Relaxed structures from a DFT study of In on Ge's site at the intrinsic stacking fault on (111) in Ge (Fd-3m)

They can include metastable forms, forms that only their symmetry keeps from distorting, and reference structures, such as a clean host or a free molecule. Many lattices were held, and may come from another functional. Learned potentials proposed many of the starting structures, and made any amorphous part.

A periodic cell with the fault and a point defect at one site (191 Ge and 1 In atoms, charge -1), relaxed in r2SCAN:
192
Lattice="12.0491 -6.9566 0 0 13.9131 0 0 0 26.2725" pbc="T T T"
Ge 6.017 -3.474 2.431
Ge 10.041 -3.479 2.437
Ge 0 -0.001 2.441
Ge 4.017 0 2.437
Ge 8.033 -0.001 2.444
Ge 2.009 3.477 2.437
Ge 6.033 3.482 2.431
Ge 10.042 3.477 2.437
Ge 0 6.947 2.431
Ge 4.017 6.956 2.444
Ge 8.033 6.957 2.438
Ge 2.008 10.434 2.437
Ge 8.024 -4.632 3.244
Ge 4.027 2.324 3.244
Ge 0.001 9.264 3.243
Ge 2.011 -1.161 3.26
Ge 6.024 -1.159 3.263
Ge 10.042 -1.162 3.263
Ge 0.001 2.32 3.26
Ge 8.036 2.32 3.263
Ge 2.009 5.795 3.263
Ge 6.028 5.798 3.263
Ge 10.04 5.796 3.26
Ge 4.015 9.276 3.263
Ge 8.02 -4.631 5.696
Ge 2.007 -1.159 5.718
Ge 6.022 -1.158 5.724
Ge 10.041 -1.164 5.724
Ge 0 2.317 5.717
Ge 4.029 2.325 5.696
Ge 8.035 2.32 5.724
Ge 2.008 5.793 5.724
Ge 6.027 5.798 5.724
Ge 10.042 5.797 5.717
Ge 0 9.26 5.696
Ge 4.013 9.276 5.724
Ge 10.021 -5.786 6.512
Ge 4.013 -2.317 6.548
Ge 8.03 -2.321 6.54
Ge 2.029 1.171 6.512
Ge 6.026 1.163 6.539
Ge 10.044 1.157 6.539
Ge 0.001 4.633 6.548
Ge 4.02 4.636 6.539
Ge 8.037 4.639 6.548
Ge 2.006 8.113 6.539
Ge 6.024 8.119 6.54
Ge 0 11.57 6.512
Ge 8.035 -2.324 8.999
Ge 2.007 1.158 8.955
Ge 6.018 1.158 8.999
Ge 10.042 1.163 8.999
Ge -0.001 4.631 9.009
Ge 4.012 4.632 8.999
Ge 8.037 4.64 9.009
Ge 2.005 8.12 8.999
Ge 6.029 8.114 8.999
Ge 10.04 8.115 8.955
Ge -0.001 11.593 8.955
Ge 4.011 11.596 9.009
Ge 0 -0.001 9.707
Ge 6.022 -3.478 9.824
Ge 10.039 -3.491 9.826
Ge 4.007 0.007 9.826
Ge 8.032 -0.001 9.815
Ge 2.01 3.465 9.826
Ge 6.026 3.479 9.824
Ge 10.052 3.481 9.826
Ge -0.001 6.953 9.824
Ge 4.016 6.956 9.814
Ge 8.042 6.964 9.826
Ge 1.997 10.438 9.826
Ge 6.014 -3.472 12.304
Ge 10.004 -3.464 12.31
In 0 0 12.282
Ge 4.049 0.025 12.309
Ge 8.033 0 12.291
Ge 10.047 3.438 12.309
Ge 2.046 3.493 12.309
Ge 6.036 3.485 12.304
Ge 0 6.944 12.304
Ge 4.017 6.957 12.291
Ge 8.002 6.982 12.309
Ge 2.003 10.396 12.31
Ge 4 -2.31 13.112
Ge 8.012 -2.296 13.115
Ge 10.03 1.13 13.116
Ge 6.054 1.165 13.116
Ge 0 4.619 13.112
Ge 8.048 4.647 13.112
Ge 4.036 4.661 13.116
Ge 2.017 8.087 13.116
Ge 5.993 8.121 13.116
Ge 2.092 1.208 13.152
Ge 9.956 8.163 13.152
Ge -0.001 11.496 13.152
Ge 10.013 -5.781 15.606
Ge 4.012 -2.316 15.594
Ge 8.031 -2.316 15.594
Ge 2.036 1.175 15.606
Ge 6.029 1.16 15.595
Ge 10.04 1.156 15.595
Ge 0 4.632 15.594
Ge 4.019 4.641 15.594
Ge 8.039 4.641 15.594
Ge 2.01 8.112 15.594
Ge 6.021 8.117 15.595
Ge 0 11.562 15.606
Ge 6.022 -3.475 16.415
Ge 10.039 -3.472 16.431
Ge 0.001 0 16.38
Ge 4.025 0.001 16.431
Ge 8.034 0 16.422
Ge 2.013 3.485 16.431
Ge 6.03 3.481 16.415
Ge 10.039 3.473 16.431
Ge 0.001 6.953 16.415
Ge 4.018 6.957 16.421
Ge 8.027 6.957 16.431
Ge 2.013 10.429 16.431
Ge 0 0 18.843
Ge 6.025 -3.478 18.874
Ge 10.041 -3.471 18.883
Ge 4.023 -0.004 18.883
Ge 8.033 0 18.878
Ge 2.008 3.486 18.883
Ge 6.025 3.478 18.874
Ge 10.035 3.474 18.883
Ge 0.001 6.957 18.874
Ge 4.017 6.956 18.878
Ge 8.026 6.953 18.883
Ge 2.015 10.431 18.883
Ge 8.034 -4.638 19.695
Ge 2.005 -1.157 19.687
Ge 6.029 -1.162 19.701
Ge 10.042 -1.155 19.701
Ge 0.001 2.314 19.687
Ge 4.017 2.319 19.694
Ge 8.03 2.317 19.701
Ge 2.009 5.802 19.701
Ge 6.022 5.795 19.701
Ge 10.046 5.8 19.687
Ge 0.001 9.276 19.695
Ge 4.021 9.274 19.701
Ge 2.007 -1.159 22.146
Ge 0.001 2.316 22.146
Ge 10.044 5.798 22.147
Ge 8.033 -4.638 22.154
Ge 6.027 -1.161 22.158
Ge 10.042 -1.157 22.158
Ge 4.017 2.319 22.154
Ge 8.031 2.317 22.158
Ge 2.009 5.799 22.158
Ge 6.023 5.795 22.158
Ge 0.001 9.275 22.154
Ge 4.019 9.274 22.158
Ge 10.043 -5.798 22.972
Ge 4.015 -2.318 22.969
Ge 8.035 -2.319 22.978
Ge 2.009 1.159 22.972
Ge 6.025 1.158 22.977
Ge 10.042 1.161 22.977
Ge 0.001 4.635 22.969
Ge 4.016 4.637 22.977
Ge 8.036 4.639 22.969
Ge 2.01 8.117 22.978
Ge 6.027 8.115 22.978
Ge 0.001 11.595 22.972
Ge 10.042 -5.798 25.431
Ge 4.014 -2.318 25.426
Ge 8.033 -2.319 25.435
Ge 2.009 1.159 25.431
Ge 6.025 1.159 25.435
Ge 10.041 1.159 25.435
Ge 0.001 4.633 25.426
Ge 4.017 4.637 25.435
Ge 8.037 4.639 25.426
Ge 2.009 8.115 25.435
Ge 6.025 8.115 25.435
Ge 0.001 11.594 25.431
Ge 6.021 -3.476 26.248
Ge 6.031 3.481 26.247
Ge 0.001 6.95 26.247
Ge 10.043 -3.479 26.252
Ge 0.001 0 26.254
Ge 4.017 -0.001 26.252
Ge 8.034 0 26.256
Ge 2.009 3.478 26.252
Ge 10.042 3.478 26.252
Ge 4.018 6.956 26.257
Ge 8.034 6.956 26.252
Ge 2.009 10.435 26.252

A periodic cell with the fault and a point defect at one site (191 Ge and 1 In atoms, charge -1), relaxed in r2SCAN:
192
Lattice="12.0491 -6.9566 0 0 13.9131 0 0 0 26.2725" pbc="T T T"
Ge 6.013 -3.472 2.428
Ge 10.041 -3.481 2.44
Ge 0 0 2.445
Ge 4.014 0.001 2.44
Ge 8.032 0 2.443
Ge 2.007 3.476 2.439
Ge 6.035 3.484 2.429
Ge 10.042 3.479 2.439
Ge -0.001 6.944 2.429
Ge 4.016 6.956 2.443
Ge 8.035 6.957 2.439
Ge 2.006 10.436 2.439
Ge 8.019 -4.63 3.239
Ge 4.03 2.327 3.239
Ge 0 9.26 3.239
Ge 2.008 -1.159 3.27
Ge 6.021 -1.157 3.262
Ge 10.04 -1.164 3.262
Ge 0 2.318 3.27
Ge 8.036 2.321 3.261
Ge 2.009 5.793 3.262
Ge 6.028 5.8 3.261
Ge 10.042 5.797 3.27
Ge 4.013 9.277 3.261
Ge 8.017 -4.629 5.689
Ge 2.001 -1.156 5.731
Ge 6.021 -1.156 5.722
Ge 10.04 -1.165 5.723
Ge 0 2.311 5.731
Ge 4.031 2.328 5.689
Ge 8.037 2.32 5.722
Ge 2.009 5.792 5.723
Ge 6.028 5.8 5.722
Ge 10.048 5.801 5.731
Ge 0 9.257 5.689
Ge 4.011 9.277 5.722
Ge 10.009 -5.778 6.526
Ge 4.012 -2.316 6.544
Ge 8.027 -2.319 6.537
Ge 2.041 1.178 6.525
Ge 6.028 1.165 6.537
Ge 10.044 1.154 6.537
Ge 0 4.632 6.545
Ge 4.023 4.638 6.537
Ge 8.038 4.641 6.544
Ge 2.005 8.111 6.537
Ge 6.022 8.122 6.537
Ge 0.001 11.556 6.526
Ge 4.002 -2.312 9.005
Ge 8.012 -2.3 8.998
Ge 10.034 1.131 8.998
Ge 2.091 1.206 8.962
Ge 6.051 1.167 8.998
Ge -0.001 4.621 9.006
Ge 8.046 4.645 9.005
Ge 4.036 4.657 8.998
Ge 2.014 8.087 8.998
Ge 5.997 8.123 8.997
Ge 9.958 8.162 8.962
Ge -0.001 11.498 8.963
Ge 6.014 -3.473 9.813
Ge 10.006 -3.465 9.802
In 0 -0.001 9.82
Ge 4.047 0.023 9.802
Ge 8.033 0 9.814
Ge 10.046 3.44 9.803
Ge 2.044 3.492 9.803
Ge 6.035 3.485 9.812
Ge 0 6.944 9.813
Ge 4.017 6.956 9.814
Ge 8.002 6.979 9.803
Ge 2.003 10.396 9.802
Ge 6.025 -3.477 12.292
Ge 10.041 -3.491 12.286
Ge 4.008 0.008 12.286
Ge 8.034 0 12.291
Ge 2.011 3.466 12.287
Ge 6.028 3.48 12.292
Ge 10.054 3.483 12.287
Ge 0.001 6.955 12.292
Ge 4.018 6.957 12.291
Ge 8.044 6.965 12.287
Ge 1.998 10.44 12.286
Ge 0.001 0 12.394
Ge 4.012 -2.316 13.109
Ge 8.038 -2.322 13.115
Ge 6.021 1.157 13.115
Ge 10.041 1.164 13.115
Ge 0 4.631 13.109
Ge 4.012 4.635 13.115
Ge 8.039 4.64 13.109
Ge 2.009 8.12 13.115
Ge 6.029 8.113 13.115
Ge 10.043 -5.798 13.159
Ge 2.008 1.158 13.16
Ge 0 11.595 13.16
Ge 10.026 -5.787 15.622
Ge 4.014 -2.317 15.589
Ge 8.033 -2.318 15.593
Ge 2.027 1.169 15.622
Ge 6.026 1.16 15.593
Ge 10.042 1.159 15.593
Ge 0.001 4.634 15.59
Ge 4.018 4.638 15.593
Ge 8.038 4.64 15.589
Ge 2.009 8.115 15.593
Ge 6.025 8.116 15.593
Ge 0.001 11.575 15.622
Ge 6.024 -3.476 16.414
Ge 10.041 -3.47 16.43
Ge 0.002 0 16.412
Ge 4.026 -0.002 16.43
Ge 8.035 0.001 16.416
Ge 2.012 3.486 16.431
Ge 6.029 3.481 16.414
Ge 10.037 3.474 16.43
Ge 0.002 6.954 16.414
Ge 4.018 6.957 16.416
Ge 8.028 6.955 16.43
Ge 2.016 10.43 16.43
Ge 6.025 -3.478 18.873
Ge 10.042 -3.472 18.883
Ge 0.001 0 18.867
Ge 4.022 -0.004 18.883
Ge 8.033 0 18.874
Ge 2.008 3.484 18.884
Ge 6.025 3.478 18.873
Ge 10.036 3.475 18.883
Ge 0 6.956 18.873
Ge 4.017 6.956 18.874
Ge 8.028 6.953 18.883
Ge 2.014 10.432 18.883
Ge 8.033 -4.637 19.695
Ge 2.008 -1.159 19.694
Ge 6.029 -1.161 19.7
Ge 10.042 -1.155 19.7
Ge 0.001 2.317 19.694
Ge 4.018 2.319 19.695
Ge 8.03 2.317 19.7
Ge 2.009 5.802 19.7
Ge 6.022 5.795 19.699
Ge 10.043 5.798 19.694
Ge 0.001 9.275 19.695
Ge 4.021 9.273 19.7
Ge 8.032 -4.638 22.154
Ge 2.007 -1.159 22.151
Ge 6.027 -1.161 22.157
Ge 10.041 -1.157 22.157
Ge 0 2.317 22.152
Ge 4.016 2.319 22.155
Ge 8.03 2.317 22.157
Ge 2.008 5.8 22.157
Ge 6.022 5.796 22.157
Ge 10.042 5.798 22.151
Ge 0 9.275 22.154
Ge 4.018 9.274 22.157
Ge 10.041 -5.797 22.974
Ge 4.015 -2.318 22.97
Ge 8.035 -2.319 22.978
Ge 2.008 1.159 22.975
Ge 6.024 1.158 22.978
Ge 10.041 1.161 22.978
Ge 0 4.636 22.97
Ge 4.015 4.637 22.978
Ge 8.035 4.639 22.97
Ge 2.009 8.118 22.978
Ge 6.026 8.115 22.977
Ge 0 11.595 22.974
Ge 10.041 -5.798 25.433
Ge 4.012 -2.317 25.426
Ge 8.033 -2.32 25.435
Ge 2.007 1.159 25.433
Ge 6.023 1.159 25.436
Ge 10.04 1.16 25.435
Ge -0.001 4.633 25.426
Ge 4.015 4.637 25.435
Ge 8.035 4.639 25.426
Ge 2.008 8.116 25.436
Ge 6.025 8.115 25.435
Ge -0.001 11.595 25.433
Ge 6.018 -3.475 26.246
Ge 6.03 3.482 26.246
Ge 0 6.95 26.246
Ge 10.042 -3.479 26.254
Ge 0 0 26.257
Ge 4.015 -0.001 26.254
Ge 8.033 0 26.256
Ge 2.007 3.478 26.254
Ge 10.041 3.48 26.253
Ge 4.017 6.956 26.256
Ge 8.034 6.955 26.253
Ge 2.008 10.436 26.254

A periodic cell with the fault and a point defect at one site (191 Ge and 1 In atoms, charge -1), relaxed in r2SCAN:
192
Lattice="12.0491 -6.9566 0 0 13.9131 0 0 0 26.2725" pbc="T T T"
Ge 6.022 -3.477 2.444
Ge 10.028 -3.471 2.416
Ge 0.001 0.001 2.438
Ge 4.015 0.001 2.439
Ge 8.031 0.002 2.444
Ge 2.008 3.477 2.439
Ge 6.038 3.486 2.416
Ge 10.043 3.479 2.443
Ge -0.001 6.954 2.444
Ge 4.017 6.954 2.444
Ge 8.034 6.959 2.443
Ge 2.008 10.42 2.416
Ge 12.028 -4.625 3.235
Ge 4.039 2.332 3.235
Ge 2.009 12.73 3.235
Ge 8.033 -4.634 3.261
Ge 6.023 -1.157 3.265
Ge 10.039 -1.161 3.261
Ge 8.034 2.322 3.261
Ge 2.009 5.795 3.265
Ge 6.028 5.797 3.261
Ge 10.043 5.799 3.264
Ge 0.003 9.274 3.261
Ge 4.014 9.274 3.261
Ge 8.039 -4.641 5.724
Ge 2.008 -1.16 5.682
Ge 6.024 -1.16 5.727
Ge 10.046 -1.166 5.724
Ge -0.001 2.318 5.681
Ge 4.016 2.318 5.682
Ge 8.025 2.316 5.724
Ge 2.008 5.796 5.726
Ge 6.018 5.792 5.724
Ge 10.041 5.797 5.726
Ge 0.001 9.282 5.724
Ge 4.014 9.283 5.724
Ge 2.008 1.159 6.432
Ge 10.05 -5.797 6.545
Ge 4.011 -2.311 6.546
Ge 8.035 -2.32 6.544
Ge 6.016 1.16 6.546
Ge 10.041 1.159 6.534
Ge 0.005 4.629 6.546
Ge 4.012 4.629 6.546
Ge 8.031 4.637 6.544
Ge 2.008 8.118 6.544
Ge 6.024 8.116 6.534
Ge 0.005 11.602 6.545
Ge 4.049 -2.335 9.011
Ge 8.044 -2.327 9.005
Ge 6.054 1.134 9.011
In 2.009 1.158 8.994
Ge 10.04 1.158 8.993
Ge 8.018 4.629 9.005
Ge 12.012 4.622 9.01
Ge 0.004 4.673 9.011
Ge 4.01 4.674 9.011
Ge 2.007 8.128 9.005
Ge 6.023 8.115 8.993
Ge 10.01 8.091 9.011
Ge 10.056 -3.488 9.814
Ge 8.062 -0.006 9.813
Ge 12.04 0.026 9.813
Ge 6.008 3.468 9.814
Ge 10.021 3.456 9.812
Ge 8.004 6.95 9.812
Ge 4.026 6.983 9.813
Ge 6.043 10.412 9.812
Ge 2.007 10.452 9.814
Ge 4.101 -0.05 9.851
Ge 2.008 3.575 9.851
Ge 11.965 6.908 9.851
Ge 10.048 -3.482 12.294
Ge 4.046 -0.017 12.305
Ge 8.037 -0.001 12.293
Ge 2.009 3.511 12.305
Ge 6.019 3.474 12.294
Ge 10.038 3.475 12.292
Ge 12.021 6.94 12.305
Ge -0.001 6.96 12.293
Ge 4.018 6.96 12.293
Ge 8.029 6.956 12.292
Ge 2.009 10.442 12.294
Ge 6.028 10.431 12.293
Ge 8.037 -2.322 13.117
Ge 12.045 -2.313 13.134
Ge 2.008 1.158 13.08
Ge 6.032 1.158 13.134
Ge 10.04 1.159 13.122
Ge 4.019 4.643 13.134
Ge 8.027 4.635 13.116
Ge 12.044 4.63 13.134
Ge 2.008 8.12 13.117
Ge 6.024 8.115 13.122
Ge 10.032 8.115 13.134
Ge 4.02 11.587 13.135
Ge 10.035 -5.795 15.604
Ge 8.034 -2.319 15.595
Ge 12.045 -2.314 15.605
Ge 2.009 1.159 15.563
Ge 6.032 1.161 15.605
Ge 10.041 1.16 15.598
Ge 4.022 4.642 15.605
Ge 8.033 4.638 15.594
Ge 2.009 8.117 15.595
Ge 6.025 8.116 15.598
Ge -0.001 11.588 15.604
Ge 4.019 11.587 15.605
Ge 6.029 -3.48 16.424
Ge 10.04 -3.476 16.426
Ge 0.005 0.003 16.409
Ge 4.014 0.002 16.41
Ge 8.037 -0.001 16.423
Ge 2.009 3.474 16.41
Ge 6.028 3.48 16.426
Ge 10.039 3.477 16.423
Ge 0.001 6.961 16.423
Ge 4.017 6.96 16.423
Ge 8.031 6.955 16.423
Ge 2.009 10.433 16.426
Ge 6.027 -3.479 18.878
Ge 10.04 -3.477 18.881
Ge 0.003 0.002 18.867
Ge 4.014 0.002 18.867
Ge 8.035 -0.001 18.878
Ge 2.008 3.476 18.867
Ge 6.026 3.479 18.88
Ge 10.039 3.478 18.878
Ge 0 6.96 18.878
Ge 4.017 6.959 18.878
Ge 8.031 6.956 18.878
Ge 2.009 10.434 18.881
Ge 8.034 -4.638 19.699
Ge 2.009 -1.157 19.693
Ge 6.023 -1.157 19.689
Ge 10.043 -1.158 19.699
Ge 0.002 2.319 19.693
Ge 4.016 2.319 19.693
Ge 8.033 2.318 19.699
Ge 2.009 5.795 19.689
Ge 6.024 5.798 19.699
Ge 10.044 5.799 19.689
Ge 0 9.277 19.699
Ge 4.018 9.277 19.699
Ge 6.022 -1.157 22.147
Ge 2.009 5.795 22.147
Ge 10.044 5.8 22.146
Ge 8.032 -4.637 22.156
Ge 2.009 -1.158 22.153
Ge 10.041 -1.158 22.156
Ge 0.001 2.32 22.153
Ge 4.016 2.32 22.153
Ge 8.034 2.319 22.156
Ge 6.025 5.799 22.156
Ge 0 9.276 22.156
Ge 4.017 9.276 22.156
Ge 10.042 -5.797 22.972
Ge 4.018 -2.317 22.973
Ge 8.029 -2.315 22.968
Ge 2.009 1.161 22.975
Ge 6.025 1.16 22.973
Ge 10.042 1.161 22.979
Ge 0.001 4.639 22.973
Ge 4.017 4.639 22.973
Ge 8.038 4.642 22.968
Ge 2.009 8.112 22.969
Ge 6.026 8.117 22.979
Ge 0 11.596 22.973
Ge 10.041 -5.796 25.43
Ge 4.016 -2.319 25.431
Ge 8.025 -2.313 25.424
Ge 2.009 1.16 25.434
Ge 6.025 1.16 25.431
Ge 10.041 1.16 25.437
Ge 0 4.639 25.431
Ge 4.017 4.639 25.431
Ge 8.041 4.643 25.424
Ge 2.008 8.108 25.425
Ge 6.025 8.117 25.437
Ge 0 11.595 25.43
Ge 10.032 -3.472 26.236
Ge 6.035 3.485 26.236
Ge 2.009 10.425 26.236
Ge 6.024 -3.477 26.256
Ge 0 0.001 26.253
Ge 4.018 0 26.253
Ge 8.032 0.002 26.256
Ge 2.009 3.481 26.253
Ge 10.043 3.48 26.255
Ge 0.001 6.956 26.256
Ge 4.017 6.956 26.256
Ge 8.035 6.959 26.255

A periodic cell with the fault and a point defect at one site (191 Ge and 1 In atoms, charge -1), relaxed in r2SCAN:
192
Lattice="12.0491 -6.9566 0 0 13.9131 0 0 0 26.2725" pbc="T T T"
Ge 6.035 -3.484 2.444
In 0 0.001 2.437
Ge 8.033 0 2.441
Ge 6.014 3.472 2.445
Ge 0 6.969 2.445
Ge 4.016 6.957 2.441
Ge 10.044 -3.443 2.455
Ge 4.045 -0.021 2.455
Ge 2.004 3.514 2.455
Ge 10.008 3.465 2.455
Ge 8.003 6.936 2.455
Ge 2.04 10.422 2.455
Ge 8.045 -4.644 3.252
Ge 2.089 -1.205 3.292
Ge 6.052 -1.165 3.254
Ge 10.035 -1.133 3.254
Ge 4.004 2.312 3.252
Ge 8.014 2.3 3.254
Ge 0 2.413 3.291
Ge 2.016 5.824 3.255
Ge 5.999 5.791 3.254
Ge 9.96 5.751 3.291
Ge 0 9.29 3.252
Ge 4.035 9.257 3.254
Ge 8.036 -4.639 5.715
Ge 2.04 -1.177 5.73
Ge 6.027 -1.163 5.718
Ge 10.044 -1.154 5.718
Ge 4.013 2.317 5.715
Ge 8.027 2.32 5.718
Ge 0 2.357 5.73
Ge 2.005 5.802 5.718
Ge 6.022 5.793 5.718
Ge 10.009 5.78 5.73
Ge 0 9.28 5.715
Ge 4.021 9.276 5.718
Ge 10.047 -5.8 6.525
Ge 8.037 -2.319 6.535
Ge 2.002 1.157 6.525
Ge 6.023 1.157 6.535
Ge 10.04 1.164 6.535
Ge 4.013 4.638 6.535
Ge 2.01 8.121 6.535
Ge 6.027 8.114 6.534
Ge 0 11.602 6.525
Ge 4.031 -2.326 6.566
Ge 8.019 4.63 6.565
Ge 0.001 4.655 6.566
Ge 10.04 -5.797 8.984
Ge 4.03 -2.327 9.013
Ge 8.035 -2.32 8.993
Ge 2.007 1.16 8.984
Ge 6.021 1.158 8.993
Ge 10.039 1.163 8.993
Ge 4.012 4.637 8.993
Ge 8.017 4.63 9.013
Ge -0.001 4.655 9.013
Ge 2.008 8.12 8.993
Ge 6.026 8.114 8.993
Ge -0.001 11.595 8.984
Ge 6.035 -3.484 9.829
Ge 10.043 -3.478 9.817
Ge 0 0 9.811
Ge 4.014 -0.001 9.817
Ge 8.032 0.001 9.816
Ge 2.006 3.478 9.817
Ge 6.014 3.473 9.829
Ge 10.04 3.481 9.817
Ge 0 6.97 9.829
Ge 4.016 6.957 9.816
Ge 8.034 6.956 9.817
Ge 2.008 10.438 9.817
Ge 6.03 -3.48 12.301
Ge 10.041 -3.478 12.292
Ge 0.001 0.002 12.288
Ge 4.016 0.003 12.292
Ge 8.033 0.002 12.292
Ge 2.009 3.479 12.292
Ge 6.02 3.477 12.301
Ge 10.043 3.48 12.292
Ge 0 6.964 12.301
Ge 4.017 6.958 12.292
Ge 8.034 6.959 12.292
Ge 2.008 10.436 12.292
Ge 10.041 -5.797 13.12
Ge 4.016 -2.318 13.115
Ge 8.035 -2.317 13.124
Ge 2.007 1.16 13.12
Ge 6.024 1.157 13.124
Ge 10.038 1.162 13.124
Ge -0.001 4.639 13.115
Ge 4.013 4.64 13.124
Ge 8.032 4.639 13.115
Ge 2.01 8.119 13.124
Ge 6.024 8.114 13.124
Ge 0 11.596 13.12
Ge 10.042 -5.796 15.596
Ge 4.014 -2.316 15.589
Ge 8.034 -2.316 15.597
Ge 2.008 1.161 15.595
Ge 6.025 1.16 15.597
Ge 10.04 1.161 15.598
Ge 0 4.636 15.589
Ge 4.016 4.64 15.597
Ge 8.035 4.64 15.589
Ge 2.01 8.118 15.597
Ge 6.024 8.116 15.597
Ge 0 11.596 15.596
Ge 6.021 -3.474 16.413
Ge 10.043 -3.476 16.419
Ge 0.001 0.002 16.421
Ge 4.017 0.001 16.418
Ge 8.034 0.002 16.423
Ge 2.008 3.481 16.419
Ge 6.03 3.482 16.413
Ge 10.041 3.481 16.419
Ge 0.001 6.954 16.413
Ge 4.017 6.958 16.423
Ge 8.034 6.958 16.418
Ge 2.01 10.437 16.419
Ge 6.017 -3.473 18.867
Ge 10.04 -3.477 18.874
Ge 0 0.001 18.878
Ge 4.016 0.001 18.874
Ge 8.032 0.001 18.879
Ge 2.008 3.479 18.874
Ge 6.031 3.483 18.867
Ge 10.041 3.479 18.874
Ge 0 6.95 18.867
Ge 4.016 6.957 18.879
Ge 8.032 6.958 18.874
Ge 2.008 10.435 18.874
Ge 8.024 -4.631 19.68
Ge 2.01 -1.159 19.696
Ge 6.024 -1.157 19.697
Ge 10.041 -1.159 19.697
Ge 0 2.322 19.696
Ge 4.025 2.325 19.68
Ge 8.034 2.321 19.697
Ge 2.008 5.797 19.697
Ge 6.026 5.799 19.697
Ge 10.04 5.798 19.696
Ge 0 9.267 19.68
Ge 4.015 9.277 19.697
Ge 8.02 -4.63 22.132
Ge 4.029 2.327 22.133
Ge 0 9.262 22.133
Ge 2.007 -1.158 22.154
Ge 6.023 -1.157 22.158
Ge 10.04 -1.16 22.158
Ge 0 2.318 22.154
Ge 8.034 2.32 22.158
Ge 2.008 5.796 22.158
Ge 6.026 5.799 22.158
Ge 10.042 5.799 22.154
Ge 4.014 9.276 22.158
Ge 10.02 -5.784 22.95
Ge 4.015 -2.317 22.979
Ge 8.031 -2.319 22.976
Ge 2.029 1.173 22.951
Ge 6.025 1.163 22.976
Ge 10.043 1.159 22.976
Ge 0 4.637 22.979
Ge 4.019 4.638 22.976
Ge 8.035 4.64 22.979
Ge 2.007 8.116 22.976
Ge 6.025 8.119 22.976
Ge 0 11.571 22.95
Ge 10.04 -5.796 25.396
Ge 4.015 -2.318 25.44
Ge 8.039 -2.323 25.438
Ge 2.008 1.16 25.397
Ge 6.017 1.156 25.438
Ge 10.041 1.167 25.438
Ge 0 4.638 25.44
Ge 4.01 4.634 25.438
Ge 8.033 4.639 25.44
Ge 2.008 8.124 25.438
Ge 6.031 8.113 25.438
Ge 0 11.595 25.396
Ge 0 0.001 26.147
Ge 6.027 -3.479 26.255
Ge 10.045 -3.486 26.261
Ge 4.007 0.002 26.261
Ge 8.033 0 26.251
Ge 2.004 3.471 26.26
Ge 6.023 3.478 26.255
Ge 10.047 3.487 26.26
Ge 0 6.96 26.255
Ge 4.016 6.957 26.251
Ge 8.042 6.958 26.26
Ge 2.003 10.444 26.261
